Relaxed structures: Cs2ZrPAs

Films of Cs2ZrPAs with (010) faces were cut to different thicknesses. Each has the bulk's composition, and bare surfaces. Indices refer to the conventional cell of the ordered crystal (Immm). On the tetragonal axes of the simpler crystal in which P and As aren't told apart, (010) is of the type {100}. The in-plane lattice was held at the bulk's, and all atoms relaxed.

The (010) surface of Cs2ZrPAs (Immm), 5.3 Å film, relaxed in PBE (Quantum ESPRESSO):
10
Lattice="14.9894 0 0 0 5.1743 0 0 0 15.6642" pbc="T T F"
As 0 2.587 5.562
Cs 2.404 0 5.653
Cs 12.586 0 5.653
P 7.495 2.587 7.138
Zr 7.495 0 7.635
Zr 0 2.587 8.029
P 0 0 8.526
Cs 5.091 2.587 10.011
Cs 9.898 2.587 10.011
As 7.495 0 10.102

The (010) surface of Cs2ZrPAs (Immm), 8.0 Å film, relaxed in PBE (Quantum ESPRESSO):
15
Lattice="14.9894 0 0 0 5.1743 0 0 0 18.3284" pbc="T T F"
Cs 2.366 0 6.124
Cs 12.623 0 6.124
P 7.495 2.587 6.157
Zr 7.495 0 6.64
As 0 2.587 6.569
P 0 0 9.164
As 7.495 0 9.164
Zr 0 2.587 9.164
Cs 5.082 2.587 9.164
Cs 9.907 2.587 9.164
Zr 7.495 0 11.688
As 0 2.587 11.759
Cs 2.366 0 12.204
Cs 12.623 0 12.204
P 7.495 2.587 12.171

The (010) surface of Cs2ZrPAs (Immm), 10.7 Å film, relaxed in PBE (Quantum ESPRESSO):
20
Lattice="14.9894 0 0 0 5.1743 0 0 0 20.9926" pbc="T T F"
Cs 2.373 0 5.888
Cs 12.616 0 5.888
As 0 2.587 6.161
P 7.495 2.587 6.562
Zr 7.495 0 7.03
Zr 0 2.587 8.692
P 0 0 8.913
Cs 5.086 2.587 9.259
Cs 9.903 2.587 9.259
As 7.495 0 9.537
As 0 2.587 11.455
Cs 2.408 0 11.734
Cs 12.581 0 11.734
P 7.495 2.587 12.08
Zr 7.495 0 12.301
Zr 0 2.587 13.962
P 0 0 14.43
As 7.495 0 14.832
Cs 5.122 2.587 15.105
Cs 9.868 2.587 15.105
